Relaxed structures: Hf2Ga3

In Hf2Ga3, every Hf atom was replaced by Ti, Zr or Nb. Each began in the structure of Hf2Ga3, and the atoms and the lattice relaxed within its symmetry.

Ti2Ga3 (Cmcm), unstable to distortion according to a learned potential, relaxed in PBEsol (GPAW):
{"group": "Cmcm", "cell": {"a": 2.993, "b": 24.97, "c": 4.152}, "sites": [["Ga", "4c", 0, 0.3201, 0.75], ["Ga", "4c", 0, 0.3772, 0.25], ["Ga", "4c", 0, 0.4747, 0.25], ["Ti", "4c", 0, 0.0742, 0.25], ["Ti", "4c", 0, 0.2151, 0.75]]}

Nb2Ga3 (Cmcm), unstable to distortion according to a learned potential, relaxed in PBEsol (GPAW):
{"group": "Cmcm", "cell": {"a": 3.327, "b": 24.422, "c": 3.963}, "sites": [["Ga", "4c", 0, 0.3201, 0.75], ["Ga", "4c", 0, 0.3779, 0.25], ["Ga", "4c", 0, 0.4743, 0.25], ["Nb", "4c", 0, 0.0738, 0.25], ["Nb", "4c", 0, 0.2129, 0.75]]}

Nb2Ga3 (Cmcm), held on the lattice of Hf2Ga3, relaxed in PBEsol (GPAW):
{"group": "Cmcm", "cell": {"a": 3.312, "b": 25.233, "c": 4.173}, "sites": [["Ga", "4c", 0, 0.3201, 0.25], ["Ga", "4c", 0, 0.3776, 0.75], ["Ga", "4c", 0, 0.4746, 0.75], ["Nb", "4c", 0, 0.0734, 0.75], ["Nb", "4c", 0, 0.2141, 0.25]]}
